Relaxed crystal structures

Sc3TaC4 (Pm-3m), relaxed in r2SCAN:
{"group": "Pm-3m", "cell": {"a": 4.58}, "sites": [["Sc", "3c", 0, 0.5, 0.5], ["Ta", "1a", 0, 0, 0], ["C", "1b", 0.5, 0.5, 0.5], ["C", "3d", 0.5, 0, 0]]}

ScHf3C4 (Pm-3m), relaxed in PBEsol:
{"group": "Pm-3m", "cell": {"a": 4.604}, "sites": [["Hf", "3c", 0, 0.5, 0.5], ["Sc", "1a", 0, 0, 0], ["C", "1b", 0.5, 0.5, 0.5], ["C", "3d", 0.5, 0, 0]]}

ScHf3C4 (R-3m), relaxed in r2SCAN:
{"group": "R-3m", "cell": {"a": 3.285, "c": 32.255}, "sites": [["Sc", "3a", 0, 0, 0], ["Hf", "3b", 0, 0, 0.5], ["Hf", "6c", 0, 0, 0.2507], ["C", "6c", 0, 0, 0.3769], ["C", "6c", 0, 0, 0.1256]]}

ScHf3C4 (C2/m), relaxed in r2SCAN:
{"group": "C2/m", "cell": {"a": 10.893, "b": 3.285, "c": 5.69, "beta": 100.09}, "sites": [["Sc", "2a", 0, 0, 0], ["Hf", "2d", 0, 0.5, 0.5], ["Hf", "4i", 0.7492, 0, 0.2478], ["C", "4i", 0.1252, 0, 0.3789], ["C", "4i", 0.3718, 0, 0.1285]]}

YTh3C4 (R-3m), relaxed in r2SCAN:
{"group": "R-3m", "cell": {"a": 3.747, "c": 36.461}, "sites": [["Y", "3a", 0, 0, 0], ["Th", "3b", 0, 0, 0.5], ["Th", "6c", 0, 0, 0.2532], ["C", "6c", 0, 0, 0.376], ["C", "6c", 0, 0, 0.1258]]}

ScZr3C4 (R-3m), relaxed in r2SCAN:
{"group": "R-3m", "cell": {"a": 3.328, "c": 32.587}, "sites": [["Sc", "3a", 0, 0, 0], ["Zr", "3b", 0, 0, 0.5], ["Zr", "6c", 0, 0, 0.2512], ["C", "6c", 0, 0, 0.3761], ["C", "6c", 0, 0, 0.1253]]}

ScHf3C4 (I4/m), relaxed in r2SCAN:
{"group": "I4/m", "cell": {"a": 10.389, "c": 18.575}, "sites": [["Sc", "8h", 0.0992, 0.1985, 0], ["Sc", "4e", 0, 0, 0.1239], ["Sc", "4e", 0, 0, 0.375], ["Sc", "4d", 0, 0.5, 0.25], ["Hf", "8h", 0.3991, 0.3009, 0], ["Hf", "4c", 0, 0.5, 0], ["Hf", "16i", 0.2989, 0.0991, 0.1248], ["Hf", "16i", 0.1998, 0.4002, 0.1251], ["Hf", "16i", 0.0989, 0.1998, 0.2502], ["C", "2a", 0, 0, 0], ["C", "2b", 0, 0, 0.5], ["C", "8h", 0.3029, 0.1011, 0], ["C", "8h", 0.2021, 0.4027, 0], ["C", "16i", 0.1012, 0.2031, 0.1266], ["C", "16i", 0.3984, 0.2974, 0.1249], ["C", "8g", 0, 0.5, 0.1237], ["C", "4e", 0, 0, 0.2504], ["C", "16i", 0.2974, 0.1005, 0.2501]]}

Th8C7O (Fm-3m), relaxed in r2SCAN:
{"group": "Fm-3m", "cell": {"a": 10.677}, "sites": [["O", "4a", 0, 0, 0], ["C", "4b", 0.5, 0.5, 0.5], ["C", "24d", 0, 0.25, 0.25], ["Th", "8c", 0.25, 0.25, 0.25], ["Th", "24e", 0.252, 0, 0]]}

LaTh3C4 (R-3m), relaxed in r2SCAN:
{"group": "R-3m", "cell": {"a": 3.792, "c": 37.273}, "sites": [["La", "3a", 0, 0, 0], ["Th", "3b", 0, 0, 0.5], ["Th", "6c", 0, 0, 0.2503], ["C", "6c", 0, 0, 0.3796], ["C", "6c", 0, 0, 0.1265]]}

ScHf3C4 (P2/m), relaxed in r2SCAN:
{"group": "P2/m", "cell": {"a": 5.702, "b": 3.292, "c": 22.134, "beta": 97.41}, "sites": [["Sc", "2m", 0.4507, 0, 0.0788], ["Sc", "2n", 0.9627, 0.5, 0.078], ["Hf", "2m", 0.1816, 0, 0.1964], ["Hf", "2n", 0.6826, 0.5, 0.1954], ["Hf", "2m", 0.9088, 0, 0.3176], ["Hf", "2n", 0.4096, 0.5, 0.3175], ["Hf", "2m", 0.6363, 0, 0.4392], ["Hf", "2n", 0.1364, 0.5, 0.4391], ["C", "2m", 0.1117, 0, 0.0112], ["C", "2m", 0.8164, 0, 0.134], ["C", "2n", 0.3186, 0.5, 0.1336], ["C", "2m", 0.5447, 0, 0.2564], ["C", "2n", 0.0456, 0.5, 0.2561], ["C", "2m", 0.2725, 0, 0.3783], ["C", "2n", 0.7727, 0.5, 0.3781], ["C", "1c", 0, 0, 0.5], ["C", "1h", 0.5, 0.5, 0.5]]}

ScHf3C4 (P21/m), relaxed in r2SCAN:
{"group": "P2_1/m", "cell": {"a": 5.699, "b": 3.293, "c": 43.878, "beta": 89.91}, "sites": [["Sc", "2e", 0.0908, 0.25, 0.0278], ["Sc", "2e", 0.5757, 0.75, 0.0286], ["Sc", "2e", 0.9156, 0.25, 0.1063], ["Sc", "2e", 0.4284, 0.75, 0.1058], ["Hf", "2e", 0.5872, 0.25, 0.1651], ["Hf", "2e", 0.0889, 0.75, 0.1646], ["Hf", "2e", 0.2533, 0.25, 0.2257], ["Hf", "2e", 0.7542, 0.75, 0.2257], ["Hf", "2e", 0.9196, 0.25, 0.2866], ["Hf", "2e", 0.4198, 0.75, 0.2865], ["Hf", "2e", 0.5856, 0.25, 0.3475], ["Hf", "2e", 0.0857, 0.75, 0.3475], ["Hf", "2e", 0.2515, 0.25, 0.4085], ["Hf", "2e", 0.7515, 0.75, 0.4085], ["Hf", "2e", 0.9172, 0.25, 0.4695], ["Hf", "2e", 0.4172, 0.75, 0.4695], ["C", "2e", 0.7535, 0.25, -0.0004], ["C", "2e", 0.3976, 0.25, 0.0614], ["C", "2e", 0.6118, 0.25, 0.0725], ["C", "2e", 0.2536, 0.25, 0.134], ["C", "2e", 0.7565, 0.75, 0.1338], ["C", "2e", 0.9202, 0.25, 0.1952], ["C", "2e", 0.4215, 0.75, 0.195], ["C", "2e", 0.5865, 0.25, 0.2562], ["C", "2e", 0.087, 0.75, 0.2561], ["C", "2e", 0.2525, 0.25, 0.3172], ["C", "2e", 0.7528, 0.75, 0.3171], ["C", "2e", 0.9185, 0.25, 0.3781], ["C", "2e", 0.4186, 0.75, 0.3781], ["C", "2e", 0.5843, 0.25, 0.439], ["C", "2e", 0.0843, 0.75, 0.439], ["C", "2e", 0.25, 0.25, 0.5]]}
